Relaxed structures: P63/mmc Zr(10-10) on R-3m CaCN2(01-12)

6 cells of Zr(10-10) on 5 of CaCN2(01-12), with [1-210] along [20-2-1]; the film is strained by +1.6% and −2.7% in the plane and +0.5% along its normal. The learned potential PET-MAD placed the film on the substrate, for up to three pairs of terminations. DFT then relaxed up to 6 Å on each side of the interface, with the rest of the substrate held and the rest of the film rigid, and the same atoms of each slab alone.

The interface (C35Ca35N70Zr60), relaxed in r2SCAN+rVV10:
200
Lattice="3.6669 5.3789 0 -11.0007 10.7578 0 0 0 46.08" pbc="T T F"
N -5.499 7.06 6.692
N -1.832 7.06 6.692
N 1.835 7.06 6.692
N -9.165 12.439 6.692
N -5.499 12.439 6.692
Ca 0.003 3.148 7.134
C -5.498 5.9 7.057
C -1.831 5.9 7.057
C 1.836 5.9 7.057
Ca -7.33 8.527 7.134
Ca -3.664 8.527 7.134
Ca 0.003 8.527 7.134
C -9.165 11.279 7.057
C -5.498 11.279 7.057
Ca -7.33 13.906 7.134
N -1.83 4.724 7.447
N 1.837 4.724 7.447
N -9.164 10.103 7.447
N -5.497 10.103 7.447
N -1.83 10.103 7.447
N 0 2.966 9.534
N -7.334 8.344 9.534
N -3.667 8.344 9.534
N 0 8.344 9.534
N -7.334 13.723 9.534
C 0 1.831 9.995
Ca -1.832 4.524 9.954
Ca 1.835 4.524 9.954
C -7.334 7.21 9.995
C -3.667 7.21 9.995
C 0 7.21 9.995
Ca -9.165 9.903 9.954
Ca -5.499 9.903 9.954
Ca -1.832 9.903 9.954
C -7.334 12.588 9.995
N 0.001 0.696 10.456
N -3.666 6.075 10.456
N 0.001 6.075 10.456
N -7.333 11.454 10.456
N -3.666 11.454 10.456
N -1.833 4.2 12.414
N 1.833 4.2 12.414
N -9.167 9.579 12.414
N -5.5 9.579 12.414
N -1.833 9.579 12.414
Ca 0 0.379 12.898
C -1.834 3.069 12.898
C 1.833 3.069 12.898
Ca -3.667 5.758 12.898
Ca 0 5.758 12.898
C -5.5 8.448 12.898
C -1.833 8.448 12.898
Ca -7.334 11.137 12.898
Ca -3.667 11.137 12.898
C -5.5 13.827 12.898
N -1.833 1.938 13.383
N -5.5 7.317 13.383
N -1.834 7.317 13.383
N -9.167 12.696 13.383
N -5.5 12.696 13.383
N 0 0.071 15.334
N -3.667 5.449 15.334
N 0 5.449 15.334
N -7.334 10.828 15.334
N -3.667 10.828 15.334
C -3.667 4.319 15.818
C 0 4.319 15.818
Ca -5.5 7.008 15.818
Ca -1.834 7.008 15.818
Ca 1.833 7.008 15.818
C -7.334 9.697 15.818
C -3.667 9.698 15.818
Ca -9.167 12.387 15.818
Ca -5.5 12.387 15.818
C -7.334 15.076 15.818
N 0 3.188 16.302
N -7.334 8.567 16.302
N -3.667 8.567 16.302
N 0 8.567 16.302
N -7.334 13.946 16.302
N -5.5 6.699 18.253
N -1.833 6.699 18.253
N 1.833 6.699 18.253
N -9.167 12.078 18.253
N -5.5 12.078 18.253
Ca 0 2.879 18.737
C -5.5 5.569 18.737
C -1.834 5.569 18.737
C 1.833 5.569 18.737
Ca -7.334 8.258 18.737
Ca -3.667 8.258 18.737
Ca 0 8.258 18.737
C -9.167 10.947 18.737
C -5.5 10.947 18.737
Ca -7.334 13.637 18.737
N -1.834 4.438 19.221
N 1.833 4.438 19.221
N -9.167 9.817 19.221
N -5.5 9.817 19.221
N -1.834 9.817 19.221
N 0.019 8.028 21.137
N -0.003 2.539 21.208
N -3.733 7.923 21.169
N -7.331 7.989 21.201
N -7.346 13.399 21.159
C 0.031 6.867 21.528
C -7.381 12.227 21.514
Ca -1.833 4.19 21.601
C -3.767 6.785 21.632
Ca -5.482 9.571 21.627
C 0.028 1.431 21.739
Ca 1.827 4.163 21.668
Ca -1.882 9.418 21.715
Ca -9.189 9.484 21.669
C -3.628 12.231 21.67
N 0.037 5.715 21.94
N -7.413 11.059 21.878
N -3.788 5.651 22.1
N -3.606 11.106 22.161
N 0.057 0.317 22.268
N -1.834 7.51 23.936
N -1.773 4.104 24.009
N -5.518 9.635 24.032
N 1.673 3.988 24.088
Ca -7.467 11.134 24.26
Ca -0.062 5.857 24.365
C -1.775 2.987 24.497
Ca -3.539 5.685 24.535
C -5.315 8.545 24.538
C -1.98 8.591 24.473
C 1.578 2.943 24.719
Ca -3.903 11.464 24.659
Ca 3.586 5.416 24.756
N -8.928 9.58 24.879
N -2.108 9.747 24.93
N -6.036 12.66 24.948
N -1.792 1.845 24.968
N -5.132 7.42 25.018
N -9.501 12.627 25.327
C -5.675 13.832 25.425
Zr -8.647 9.747 27.14
Zr -6.489 12.573 27.12
Zr 1.702 7.143 27.235
Zr -4.624 7.26 27.207
Zr -2.24 9.902 27.197
Zr 0.038 4.652 27.592
Zr -9.744 12.53 27.604
Zr -1.27 7.265 28.15
Zr -3.009 4.592 28.225
Zr 3.035 4.503 28.281
Zr -5.524 9.867 28.285
Zr -3.711 12.475 28.341
Zr -7.682 11.31 29.927
Zr -0.782 3.12 29.993
Zr -3.355 8.562 30.03
Zr -5.168 5.87 30.067
Zr 0.924 5.963 30.121
Zr -5.791 13.925 30.069
Zr 2.168 3.22 30.945
Zr -10.658 11.243 30.943
Zr -2.093 5.857 30.97
Zr -6.409 8.578 31.005
Zr -0.269 8.603 30.965
Zr -4.607 11.231 31.04
Zr -1.815 1.843 32.846
Zr 0.019 4.533 32.846
Zr -4.259 7.222 32.846
Zr -8.537 9.912 32.846
Zr -2.426 9.912 32.846
Zr -6.704 12.601 32.846
Zr 1.241 1.843 33.785
Zr -3.037 4.533 33.785
Zr 3.075 4.533 33.785
Zr -7.315 7.222 33.785
Zr -1.203 7.222 33.785
Zr -5.481 9.912 33.785
Zr -0.898 3.188 35.642
Zr -5.176 5.878 35.642
Zr 0.935 5.878 35.642
Zr -3.343 8.567 35.642
Zr -7.621 11.256 35.642
Zr -5.787 13.946 35.642
Zr 0.325 0.501 36.56
Zr 2.158 3.19 36.56
Zr -2.12 5.88 36.56
Zr -6.398 8.569 36.56
Zr -0.286 8.569 36.56
Zr -4.564 11.259 36.56
Zr -1.817 1.834 38.375
Zr 0.017 4.523 38.375
Zr -4.261 7.213 38.375
Zr -8.54 9.902 38.375
Zr -2.428 9.902 38.375
Zr -6.706 12.592 38.375
Zr 1.237 1.841 39.277
Zr -3.041 4.531 39.277
Zr 3.07 4.531 39.277
Zr -7.319 7.22 39.277
Zr -1.208 7.22 39.277
Zr -5.486 9.91 39.277

The strained slab of P63/mmc Zr(10-10) alone (Zr60), relaxed in r2SCAN+rVV10:
60
Lattice="3.6669 5.3789 0 -11.0007 10.7578 0 0 0 25.6" pbc="T T F"
Zr -0.024 4.582 6.802
Zr 1.679 7.227 6.81
Zr -4.336 7.277 6.805
Zr -2.554 9.928 6.812
Zr -8.55 9.977 6.811
Zr -6.905 12.611 6.804
Zr 1.112 1.873 7.687
Zr -3.141 4.565 7.7
Zr 2.983 4.558 7.693
Zr -1.315 7.245 7.68
Zr -7.418 7.266 7.701
Zr -5.571 9.96 7.678
Zr -1.006 3.221 9.528
Zr -5.279 5.912 9.521
Zr 0.831 5.907 9.537
Zr -3.445 8.6 9.539
Zr -7.726 11.29 9.542
Zr -5.888 13.977 9.524
Zr 0.217 0.529 10.485
Zr 2.053 3.218 10.474
Zr -2.228 5.908 10.484
Zr -6.503 8.602 10.477
Zr -0.39 8.598 10.478
Zr -4.663 11.292 10.483
Zr -0.086 4.562 12.337
Zr -4.364 7.251 12.337
Zr 1.747 7.251 12.337
Zr -8.642 9.941 12.337
Zr -2.531 9.941 12.337
Zr -6.809 12.63 12.337
Zr 1.136 1.872 13.276
Zr -3.142 4.562 13.276
Zr 2.969 4.562 13.276
Zr -1.309 7.251 13.276
Zr -5.587 9.941 13.276
Zr -3.753 12.63 13.276
Zr -1.003 3.217 15.133
Zr -5.282 5.907 15.133
Zr 0.83 5.907 15.133
Zr -3.448 8.596 15.133
Zr -7.726 11.285 15.133
Zr -5.893 13.975 15.133
Zr 0.22 0.53 16.051
Zr 2.053 3.219 16.051
Zr -2.225 5.909 16.051
Zr -6.503 8.598 16.051
Zr -0.391 8.598 16.051
Zr -4.67 11.288 16.051
Zr -0.089 4.552 17.865
Zr -4.367 7.242 17.865
Zr 1.745 7.242 17.865
Zr -8.645 9.931 17.865
Zr -2.533 9.931 17.865
Zr -6.811 12.62 17.865
Zr 1.132 1.87 18.767
Zr -3.146 4.56 18.767
Zr 2.965 4.56 18.767
Zr -1.313 7.249 18.767
Zr -5.591 9.939 18.767
Zr -3.757 12.628 18.767
